Relaxed point defects in Ag2CuPO4 (P1)

Each is one defect in a periodic cell, named by the atoms that it adds and removes. Nearby atoms may have rearranged, and its site needn't be the most stable one. Unless it was free, the lattice is the bulk crystal's, which may come from another functional.

One O vacancy (Ag20Cu10O39P10), relaxed in r2SCAN:
79
Lattice="-1.211 -5.6111 8.4261 7.0857 -7.0318 -4.1878 -8.2945 23.902 8.2697" pbc="T T T"
O 5.996 -5.336 -3.083
Ag 4.86 -2.036 -2.149
O 2.747 -1.136 -1.173
Ag 4.508 -4.947 0.034
Cu 2.3 3.027 0.123
Cu 1.749 -1.98 0.21
O 3.38 -3.235 1.088
O 1.606 7.723 1.491
O 1.142 2.844 1.591
O 5.195 -6.953 1.651
O 0.686 -2.389 1.719
Ag 2.245 0.042 2.017
P 0.319 7.174 2.127
P 3.895 -7.593 2.174
P -0.152 2.263 2.192
O -0.402 8.264 2.936
O 0.019 13.155 2.911
O 3.114 -6.57 3.02
O 3.517 -1.621 3.044
O -0.879 3.317 3.038
O 4.385 -8.783 3.081
O 0.358 1.081 3.099
O 0.795 6.019 3.087
Ag 1.698 -2.906 4.133
Ag -2.139 7.051 4.135
Ag -1.603 11.874 4.137
Cu 0.26 10.052 4.219
Ag -1.229 16.76 4.226
Cu 3.669 -4.689 4.417
Cu -0.73 0.25 4.387
Cu -0.334 5.169 4.353
O 0.799 -1.095 5.273
O 1.212 3.808 5.272
O -3.247 8.744 5.289
O -2.786 13.468 5.288
O -0.868 9.602 5.624
O -1.516 4.981 5.802
O 2.587 -4.96 5.938
Ag 0.187 7.151 6.119
Ag -0.747 -2.82 6.157
Ag -0.343 2.229 6.228
Ag -4.454 11.982 6.155
Ag -3.797 16.836 6.188
P -2.215 9.288 6.297
P 1.211 -5.464 6.417
P 1.728 -0.542 6.374
P -2.803 4.378 6.389
P -1.849 13.949 6.44
O -2.758 10.517 7.049
O 1.002 0.518 7.215
O -2.556 15.102 7.207
O -5.759 17.992 7.153
O 0.485 -4.439 7.292
O 2.203 -1.735 7.285
O -2.322 3.2 7.319
O -1.819 8.145 7.3
Cu -1.54 12.223 7.848
Ag -4.623 9.315 8.276
Ag -0.733 -0.712 8.351
Ag -0.241 4.16 8.416
Ag -4.117 13.831 8.409
Cu -2.939 7.326 8.535
O -5.26 15.749 9.297
O -1.364 5.925 9.408
O -1.846 0.973 9.487
O -3.71 12.118 9.847
O -4.054 7.057 9.985
Ag -2.955 4.333 10.349
Ag -2.474 9.299 10.312
Ag -6.525 19.029 10.329
P -4.921 11.471 10.518
O -4.369 10.293 11.422
O -5.712 12.458 11.402
Ag -6.848 16.155 12.529
Cu -5.021 14.283 12.637
Cu -5.455 9.351 12.682
O -7.973 18.029 13.467
O -6.26 14.184 14.058
P -7.516 13.549 14.671
